Relaxed structures from a DFT study of cyclo[CCHCHCHCH] adsorbed on Mo(110)

They can include metastable forms and reference structures, such as a clean host or a free molecule. Learned potentials proposed many of the starting structures, and made any amorphous part.

A slab (C5H4Mo64), relaxed in rev-vdW-DF2 with the first 32 atoms held:
73
Lattice="10.9074 0 0 -3.6358 10.2836 0 0 0 22.5" pbc="T T F"
Mo 0 0 6
Mo 2.727 0 6
Mo 5.454 0 6
Mo 8.181 0 6
Mo -0.909 2.571 6
Mo 1.818 2.571 6
Mo 4.545 2.571 6
Mo 7.272 2.571 6
Mo -1.818 5.142 6
Mo 0.909 5.142 6
Mo 3.636 5.142 6
Mo 6.363 5.142 6
Mo -2.727 7.713 6
Mo 0 7.713 6
Mo 2.727 7.713 6
Mo 5.454 7.713 6
Mo 0.909 1.285 8.226
Mo 3.636 1.285 8.226
Mo 6.363 1.285 8.226
Mo 9.089 1.285 8.226
Mo 0 3.856 8.226
Mo 2.727 3.856 8.226
Mo 5.454 3.856 8.226
Mo 8.181 3.856 8.226
Mo -0.909 6.427 8.226
Mo 1.818 6.427 8.226
Mo 4.545 6.427 8.226
Mo 7.272 6.427 8.226
Mo -1.818 8.998 8.226
Mo 0.909 8.998 8.226
Mo 3.636 8.998 8.226
Mo 6.363 8.998 8.226
Mo 7.249 2.538 10.414
Mo 1.821 2.572 10.446
Mo 5.453 7.716 10.446
Mo 0.001 0.007 10.455
Mo 2.723 0.007 10.465
Mo 8.176 0.001 10.457
Mo 4.548 2.567 10.457
Mo 9.982 2.575 10.475
Mo 3.642 5.145 10.455
Mo 6.373 5.127 10.475
Mo 9.087 5.138 10.478
Mo 0.889 5.161 10.486
Mo -2.701 7.7 10.486
Mo -0.001 7.711 10.468
Mo 2.735 7.711 10.465
Mo 1.807 10.268 10.469
Mo 0.924 1.292 12.617
Mo 3.634 1.306 12.603
Mo 6.366 1.29 12.597
Mo 9.073 1.32 12.598
Mo 0.126 3.823 12.592
Mo 2.768 3.858 12.594
Mo 5.493 3.852 12.598
Mo 1.869 6.445 12.591
Mo 4.546 6.444 12.617
Mo 7.197 6.535 12.592
Mo 0.907 8.995 12.583
Mo 3.656 9.003 12.603
Mo 6.35 9.037 12.595
Mo -1.818 9.052 12.59
Mo 8.163 3.829 12.684
Mo -0.885 6.46 12.943
C 8.956 4.934 14.37
C -0.536 4.968 14.673
C 8.501 6.277 14.668
H 0.133 4.075 14.759
H 7.43 6.594 14.754
C -0.143 6.274 15.138
C -1.316 7.094 15.135
H 0.837 6.549 15.526
H -1.395 8.109 15.523

A slab (C5H4Mo64), relaxed in rev-vdW-DF2 with the first 32 atoms held:
73
Lattice="10.9074 0 0 -3.6358 10.2836 0 0 0 22.5" pbc="T T F"
Mo 0 0 6
Mo 2.727 0 6
Mo 5.454 0 6
Mo 8.181 0 6
Mo -0.909 2.571 6
Mo 1.818 2.571 6
Mo 4.545 2.571 6
Mo 7.272 2.571 6
Mo -1.818 5.142 6
Mo 0.909 5.142 6
Mo 3.636 5.142 6
Mo 6.363 5.142 6
Mo -2.727 7.713 6
Mo 0 7.713 6
Mo 2.727 7.713 6
Mo 5.454 7.713 6
Mo 0.909 1.285 8.226
Mo 3.636 1.285 8.226
Mo 6.363 1.285 8.226
Mo 9.089 1.285 8.226
Mo 0 3.856 8.226
Mo 2.727 3.856 8.226
Mo 5.454 3.856 8.226
Mo 8.181 3.856 8.226
Mo -0.909 6.427 8.226
Mo 1.818 6.427 8.226
Mo 4.545 6.427 8.226
Mo 7.272 6.427 8.226
Mo -1.818 8.998 8.226
Mo 0.909 8.998 8.226
Mo 3.636 8.998 8.226
Mo 6.363 8.998 8.226
Mo 8.184 0.001 10.446
Mo 0.909 5.145 10.446
Mo -0.932 10.251 10.414
Mo 5.437 0.005 10.475
Mo -0.902 2.574 10.455
Mo 1.828 2.556 10.475
Mo 4.543 2.568 10.478
Mo 7.252 2.591 10.486
Mo -1.81 5.141 10.465
Mo 3.662 5.13 10.486
Mo 6.362 5.141 10.467
Mo -0.005 7.714 10.457
Mo 2.728 7.72 10.455
Mo 5.45 7.72 10.465
Mo 8.17 7.697 10.469
Mo -3.633 10.28 10.457
Mo 0.948 1.282 12.599
Mo 6.489 1.252 12.593
Mo 9.131 1.287 12.595
Mo 0.002 3.873 12.617
Mo 8.232 3.874 12.59
Mo 2.653 3.965 12.593
Mo -0.889 6.433 12.603
Mo 7.27 6.424 12.583
Mo 1.805 6.467 12.595
Mo 4.545 6.481 12.59
Mo -1.814 9.004 12.597
Mo 0.892 9.034 12.599
Mo 3.651 9.005 12.617
Mo 6.361 9.019 12.602
Mo 3.617 1.26 12.684
Mo 5.478 3.889 12.942
C 4.403 2.373 14.37
C 5.82 2.398 14.67
C 3.957 3.718 14.669
H 6.481 1.499 14.757
H 2.889 4.044 14.756
C 6.221 3.702 15.134
C 5.054 4.529 15.133
H 7.203 3.971 15.521
H 4.982 5.545 15.521

A slab (C5H4Mo64), relaxed in rev-vdW-DF2 with the first 32 atoms held:
73
Lattice="10.9074 0 0 -3.6358 10.2836 0 0 0 22.5" pbc="T T F"
Mo 0 0 6
Mo 2.727 0 6
Mo 5.454 0 6
Mo 8.181 0 6
Mo -0.909 2.571 6
Mo 1.818 2.571 6
Mo 4.545 2.571 6
Mo 7.272 2.571 6
Mo -1.818 5.142 6
Mo 0.909 5.142 6
Mo 3.636 5.142 6
Mo 6.363 5.142 6
Mo -2.727 7.713 6
Mo 0 7.713 6
Mo 2.727 7.713 6
Mo 5.454 7.713 6
Mo 0.909 1.285 8.226
Mo 3.636 1.285 8.226
Mo 6.363 1.285 8.226
Mo 9.089 1.285 8.226
Mo 0 3.856 8.226
Mo 2.727 3.856 8.226
Mo 5.454 3.856 8.226
Mo 8.181 3.856 8.226
Mo -0.909 6.427 8.226
Mo 1.818 6.427 8.226
Mo 4.545 6.427 8.226
Mo 7.272 6.427 8.226
Mo -1.818 8.998 8.226
Mo 0.909 8.998 8.226
Mo 3.636 8.998 8.226
Mo 6.363 8.998 8.226
Mo 8.181 0.004 10.448
Mo 2.727 7.714 10.449
Mo 2.728 0.007 10.459
Mo -0.903 2.57 10.455
Mo 1.812 2.584 10.461
Mo 4.545 2.569 10.474
Mo 7.272 2.574 10.458
Mo -1.808 5.138 10.46
Mo 0.91 5.141 10.451
Mo 3.636 5.138 10.462
Mo 6.36 5.134 10.462
Mo -0.021 7.725 10.485
Mo 5.438 7.713 10.455
Mo 8.159 7.717 10.461
Mo -3.611 10.267 10.495
Mo 1.827 10.276 10.456
Mo 0.881 1.312 12.603
Mo 3.657 1.283 12.559
Mo 6.375 1.29 12.603
Mo 9.057 1.31 12.609
Mo -0.003 3.858 12.619
Mo 2.723 3.856 12.602
Mo 5.449 3.862 12.602
Mo 8.193 3.863 12.596
Mo -0.827 6.383 12.591
Mo 1.847 6.415 12.597
Mo 4.547 6.439 12.593
Mo 7.284 6.42 12.572
Mo 0.975 8.996 12.588
Mo 3.626 9.004 12.626
Mo 6.245 9.082 12.668
Mo -1.77 8.981 12.896
C 7.495 8.945 14.423
C -2.666 7.726 14.66
C -2.486 10.025 14.748
H 7.801 6.712 14.78
H 0.859 0.797 14.912
C -1.316 8.046 15.05
C -1.206 9.466 15.117
H -0.539 7.338 15.343
H -0.335 10.015 15.473

A slab (C5H4Mo64), relaxed in rev-vdW-DF2 with the first 32 atoms held:
73
Lattice="10.9074 0 0 -3.6358 10.2836 0 0 0 22.5" pbc="T T F"
Mo 0 0 6
Mo 2.727 0 6
Mo 5.454 0 6
Mo 8.181 0 6
Mo -0.909 2.571 6
Mo 1.818 2.571 6
Mo 4.545 2.571 6
Mo 7.272 2.571 6
Mo -1.818 5.142 6
Mo 0.909 5.142 6
Mo 3.636 5.142 6
Mo 6.363 5.142 6
Mo -2.727 7.713 6
Mo 0 7.713 6
Mo 2.727 7.713 6
Mo 5.454 7.713 6
Mo 0.909 1.285 8.226
Mo 3.636 1.285 8.226
Mo 6.363 1.285 8.226
Mo 9.089 1.285 8.226
Mo 0 3.856 8.226
Mo 2.727 3.856 8.226
Mo 5.454 3.856 8.226
Mo 8.181 3.856 8.226
Mo -0.909 6.427 8.226
Mo 1.818 6.427 8.226
Mo 4.545 6.427 8.226
Mo 7.272 6.427 8.226
Mo -1.818 8.998 8.226
Mo 0.909 8.998 8.226
Mo 3.636 8.998 8.226
Mo 6.363 8.998 8.226
Mo 7.253 2.553 10.446
Mo 9.98 2.555 10.445
Mo 0.021 7.735 10.425
Mo 2.722 0.006 10.459
Mo 5.459 0.006 10.47
Mo 1.801 2.579 10.47
Mo 4.534 2.577 10.462
Mo 0.909 5.148 10.48
Mo 3.633 5.143 10.458
Mo 6.364 5.142 10.47
Mo 9.076 5.111 10.47
Mo -2.712 7.701 10.469
Mo 2.737 7.708 10.47
Mo 5.461 7.706 10.462
Mo -3.63 10.274 10.451
Mo 4.548 10.276 10.47
Mo 0.905 1.278 12.609
Mo 3.635 1.288 12.603
Mo 6.379 1.307 12.598
Mo 9.099 1.256 12.565
Mo 5.452 3.845 12.59
Mo 2.736 3.856 12.616
Mo 1.838 6.407 12.636
Mo 4.534 6.422 12.611
Mo -0.832 6.513 12.595
Mo -1.831 9.015 12.611
Mo 0.927 9.045 12.564
Mo 3.644 8.989 12.607
Mo 6.377 8.967 12.607
Mo 0.018 3.775 12.737
Mo 8.192 3.925 12.653
Mo 7.221 6.404 12.697
C 8.642 5.589 14.201
C 9.379 4.25 14.52
C -1.368 6.632 14.722
C -0.137 4.607 14.83
C -0.038 6.07 14.846
H -1.687 7.587 15.146
H 8.913 3.482 15.156
H 0.791 6.593 15.334
H 0.464 4 15.515

A slab (C5H4Mo64), relaxed in rev-vdW-DF2 with the first 32 atoms held:
73
Lattice="10.9074 0 0 -3.6358 10.2836 0 0 0 22.5" pbc="T T F"
Mo 0 0 6
Mo 2.727 0 6
Mo 5.454 0 6
Mo 8.181 0 6
Mo -0.909 2.571 6
Mo 1.818 2.571 6
Mo 4.545 2.571 6
Mo 7.272 2.571 6
Mo -1.818 5.142 6
Mo 0.909 5.142 6
Mo 3.636 5.142 6
Mo 6.363 5.142 6
Mo -2.727 7.713 6
Mo 0 7.713 6
Mo 2.727 7.713 6
Mo 5.454 7.713 6
Mo 0.909 1.285 8.226
Mo 3.636 1.285 8.226
Mo 6.363 1.285 8.226
Mo 9.089 1.285 8.226
Mo 0 3.856 8.226
Mo 2.727 3.856 8.226
Mo 5.454 3.856 8.226
Mo 8.181 3.856 8.226
Mo -0.909 6.427 8.226
Mo 1.818 6.427 8.226
Mo 4.545 6.427 8.226
Mo 7.272 6.427 8.226
Mo -1.818 8.998 8.226
Mo 0.909 8.998 8.226
Mo 3.636 8.998 8.226
Mo 6.363 8.998 8.226
Mo 5.454 -0.001 10.444
Mo 7.27 2.575 10.444
Mo 2.718 0.01 10.476
Mo 8.175 0 10.466
Mo -0.885 2.557 10.483
Mo 1.827 2.576 10.454
Mo 4.553 2.568 10.463
Mo -1.812 5.135 10.452
Mo 0.905 5.145 10.469
Mo 3.635 5.141 10.471
Mo 6.365 5.144 10.465
Mo -0.009 7.715 10.46
Mo 2.722 7.712 10.46
Mo 5.441 7.697 10.451
Mo 8.172 7.708 10.466
Mo 7.261 10.268 10.47
Mo 3.713 1.294 12.59
Mo 6.36 1.279 12.61
Mo 8.993 1.278 12.636
Mo 8.177 3.846 12.602
Mo -0.027 3.88 12.608
Mo 2.752 3.888 12.579
Mo 5.468 3.865 12.602
Mo -0.922 6.425 12.613
Mo 1.819 6.412 12.605
Mo 7.285 6.416 12.58
Mo 4.56 6.454 12.603
Mo 0.925 8.986 12.586
Mo 3.636 8.982 12.587
Mo 1.013 1.332 12.745
Mo -1.8 8.937 12.683
Mo 6.375 9.068 12.666
C 10.339 0.486 14.183
C -3.296 9.548 14.489
C -1.988 10.216 14.723
C 0.081 1.655 14.79
C 1.449 1.326 15.038
H -0.414 2.57 15.122
H -1.111 9.689 15.119
H 7.297 8.796 15.235
H 2.193 1.962 15.516
